Relaxed surfaces of RuCo3Sc4 (Im-3m)

Miller indices refer to the conventional cell with roughly a = 6.3 Å. A slab's termination, or an adsorbate's site, needn't be the most stable one. Unless it was free, the lattice is the bulk crystal's, which may come from another functional.

A (110) slab (18 Co, 6 Ru and 24 Sc atoms), relaxed in r2SCAN with the first 16 atoms held:
48
Lattice="6.3279 0 0 0 8.8877 0 0 0 26.0086" pbc="T T F"
Sc 1.582 2.099 11.893
Sc 4.746 2.099 11.893
Co 0 4.321 11.893
Ru 3.164 4.321 11.893
Sc 1.582 6.543 11.893
Sc 4.746 6.543 11.893
Ru 0 8.765 11.893
Co 3.164 8.765 11.893
Co 0 2.068 14.115
Co 3.164 2.068 14.115
Sc 1.582 4.29 14.115
Sc 4.746 4.29 14.115
Co 0 6.512 14.115
Co 3.164 6.512 14.115
Sc 1.582 8.734 14.115
Sc 4.746 8.734 14.115
Sc 1.576 2.126 7.439
Sc 4.751 2.126 7.439
Sc 1.588 6.569 7.439
Sc 4.74 6.569 7.439
Ru 0 4.336 7.492
Ru 3.164 8.78 7.492
Co 3.164 4.399 7.599
Co 0 8.843 7.599
Co 0 2.109 9.618
Co 3.164 2.132 9.615
Co 0 6.576 9.615
Co 3.164 6.553 9.618
Sc 1.571 4.343 9.675
Sc 4.757 4.343 9.675
Sc 1.593 8.787 9.675
Sc 4.735 8.787 9.675
Sc 1.579 2.04 16.328
Sc 4.749 2.04 16.328
Sc 1.585 6.484 16.328
Sc 4.743 6.484 16.328
Ru 0 4.259 16.402
Co 3.164 4.257 16.416
Co 0 8.701 16.416
Ru 3.164 8.703 16.402
Co 0 2.021 18.441
Co 3.164 2.055 18.438
Co 0 6.499 18.438
Co 3.164 6.465 18.441
Sc 1.58 4.259 18.514
Sc 4.748 4.259 18.514
Sc 1.584 8.703 18.514
Sc 4.744 8.703 18.514

A (111) slab (18 Co, 6 Ru and 24 Sc atoms, net moment 2.4 μB), relaxed in r2SCAN with the first 16 atoms held:
48
Lattice="8.8877 0 0 4.3824 7.7322 0 0 0 24.9002" pbc="T T F"
Co 2.253 1.313 11.086
Co 6.697 1.313 11.086
Co 4.444 5.179 11.086
Ru 8.888 5.179 11.086
Sc 4.475 2.607 11.996
Sc 8.918 2.607 11.996
Sc 6.666 6.473 11.996
Sc 11.11 6.473 11.996
Ru 0.061 0.036 12.905
Co 4.505 0.036 12.905
Co 2.253 3.902 12.905
Co 6.697 3.902 12.905
Sc 2.283 1.33 13.814
Sc 6.727 1.33 13.814
Sc 4.475 5.197 13.814
Sc 8.918 5.197 13.814
Sc 0.738 0.43 7.026
Ru 11.982 6.982 7.317
Co 7.106 4.141 7.856
Sc 6.448 1.329 8.247
Sc 4.336 4.954 8.247
Sc 9.288 5.412 8.24
Co 2.984 0.439 8.403
Co 1.853 2.379 8.403
Co 8.592 2.831 9.085
Co 6.699 6.079 9.085
Ru 4.283 2.496 9.304
Co 11.133 6.487 9.461
Sc 0.101 0.059 10.019
Sc 6.58 3.834 10.32
Sc 11.11 3.937 10.322
Sc 8.903 7.724 10.322
Ru 4.506 2.626 14.796
Co 8.953 2.61 14.8
Co 6.685 6.503 14.8
Co 11.139 6.49 14.78
Sc 0.074 0.043 15.614
Sc 4.527 0.041 15.586
Sc 2.268 3.918 15.586
Sc 6.74 3.927 15.607
Co 2.286 1.332 16.418
Co 6.75 1.329 16.472
Co 4.485 5.217 16.472
Ru 8.938 5.208 16.529
Sc 4.357 2.539 17.378
Sc 9.111 2.607 17.428
Sc 11.032 6.428 17.434
Sc 6.76 6.641 17.428

A (211) slab (24 Co, 8 Ru and 32 Sc atoms), relaxed in r2SCAN with the first 24 atoms held:
64
Lattice="8.949 0 0 0 10.9103 0 0 0 25.1381" pbc="T T F"
Sc 2.237 0.792 11.289
Sc 6.712 0.792 11.289
Co 2.237 3.52 11.289
Co 6.712 3.52 11.289
Sc 2.237 6.247 11.289
Sc 6.712 6.247 11.289
Co 2.237 8.975 11.289
Co 6.712 8.975 11.289
Ru 0 1.685 12.569
Co 4.474 1.685 12.569
Sc 0 4.412 12.569
Sc 4.474 4.412 12.569
Ru 0 7.14 12.569
Co 4.474 7.14 12.569
Sc 0 9.868 12.569
Sc 4.474 9.868 12.569
Sc 2.237 2.577 13.849
Sc 6.712 2.577 13.849
Co 2.237 5.305 13.849
Co 6.712 5.305 13.849
Sc 2.237 8.032 13.849
Sc 6.712 8.032 13.849
Co 2.237 10.76 13.849
Co 6.712 10.76 13.849
Sc 0 0.95 7.524
Sc 0 6.405 7.524
Ru 0 3.797 7.666
Ru 0 9.252 7.666
Sc 2.283 4.44 8.681
Sc 6.666 4.44 8.681
Sc 2.283 9.895 8.681
Sc 6.666 9.895 8.681
Co 2.188 1.698 8.852
Co 6.761 1.698 8.852
Co 2.188 7.153 8.852
Co 6.761 7.153 8.852
Sc 0 2.698 10.047
Ru 4.474 5.332 9.975
Co 0 5.421 9.962
Sc 0 8.153 10.047
Ru 4.474 10.787 9.975
Co 0 10.876 9.962
Sc 4.474 2.587 10.077
Sc 4.474 8.042 10.077
Sc 4.474 0.726 15.086
Sc 0 0.846 15.099
Co 0 3.537 15.082
Sc 4.474 6.181 15.086
Sc 0 6.301 15.099
Co 0 8.992 15.082
Ru 4.474 3.48 15.191
Ru 4.474 8.935 15.191
Co 2.395 1.664 16.332
Co 6.554 1.664 16.332
Co 2.395 7.119 16.332
Co 6.554 7.119 16.332
Sc 2.156 4.353 16.386
Sc 6.793 4.353 16.386
Sc 2.156 9.808 16.386
Sc 6.793 9.808 16.386
Co 4.474 5.362 17.479
Co 4.474 10.817 17.479
Sc 4.474 2.527 17.593
Sc 4.474 7.982 17.593

A (310) slab (36 Co, 12 Ru and 48 Sc atoms), relaxed in r2SCAN with the first 32 atoms held:
96
Lattice="6.3279 0 0 0 19.9832 0 0 0 25.7695" pbc="T T F"
Sc 1.582 3.939 11.403
Sc 4.746 3.939 11.403
Co 0 8.935 11.403
Co 3.164 8.935 11.403
Sc 1.582 13.931 11.403
Sc 4.746 13.931 11.403
Co 0 18.927 11.403
Co 3.164 18.927 11.403
Sc 1.582 0.934 12.391
Sc 4.746 0.934 12.391
Co 0 5.929 12.391
Ru 3.164 5.929 12.391
Sc 1.582 10.925 12.391
Sc 4.746 10.925 12.391
Ru 0 15.921 12.391
Co 3.164 15.921 12.391
Co 0 2.924 13.379
Co 3.164 2.924 13.379
Sc 1.582 7.919 13.379
Sc 4.746 7.919 13.379
Co 0 12.915 13.379
Co 3.164 12.915 13.379
Sc 1.582 17.911 13.379
Sc 4.746 17.911 13.379
Sc 1.582 4.914 14.367
Sc 4.746 4.914 14.367
Ru 0 9.91 14.367
Co 3.164 9.91 14.367
Sc 1.582 14.905 14.367
Sc 4.746 14.905 14.367
Co 0 19.901 14.367
Ru 3.164 19.901 14.367
Co 3.164 0.386 7.446
Co 0 10.378 7.446
Co 0 0.28 7.459
Sc 1.559 6.166 7.513
Sc 4.769 6.166 7.513
Co 3.164 10.272 7.459
Sc 1.605 16.158 7.513
Sc 4.723 16.158 7.513
Sc 1.585 2.892 8.404
Sc 4.743 2.892 8.404
Ru 0 7.986 8.382
Sc 1.579 12.884 8.404
Sc 4.749 12.884 8.404
Ru 3.164 17.977 8.382
Co 3.164 8.058 8.48
Co 0 18.05 8.48
Co 0 4.942 9.281
Co 3.164 4.945 9.287
Co 0 14.937 9.287
Co 3.164 14.934 9.281
Sc 1.569 9.925 9.496
Sc 4.759 9.925 9.496
Sc 1.595 19.917 9.496
Sc 4.733 19.917 9.496
Ru 0 1.966 10.319
Co 3.164 1.982 10.338
Co 0 11.974 10.338
Ru 3.164 11.958 10.319
Sc 1.581 6.925 10.437
Sc 4.747 6.925 10.437
Sc 1.583 16.916 10.437
Sc 4.745 16.916 10.437
Sc 1.589 1.909 15.336
Sc 4.739 1.909 15.336
Sc 1.575 11.901 15.336
Sc 4.753 11.901 15.336
Co 0 6.873 15.402
Co 3.164 6.878 15.389
Co 0 16.87 15.389
Co 3.164 16.865 15.402
Sc 1.604 8.909 16.32
Sc 4.724 8.909 16.32
Sc 1.56 18.901 16.32
Sc 4.768 18.901 16.32
Co 3.164 3.87 16.443
Co 0 13.862 16.443
Ru 0 3.884 16.487
Ru 3.164 13.876 16.487
Co 3.164 0.821 17.291
Co 0 0.926 17.287
Co 0 10.813 17.291
Co 3.164 10.918 17.287
Sc 1.62 5.955 17.398
Sc 4.708 5.955 17.398
Sc 1.544 15.947 17.398
Sc 4.784 15.947 17.398
Ru 3.164 7.901 18.099
Ru 0 17.893 18.099
Sc 1.56 2.712 18.219
Sc 4.768 2.712 18.219
Co 0 8.215 18.189
Sc 1.604 12.703 18.219
Sc 4.724 12.703 18.219
Co 3.164 18.206 18.189
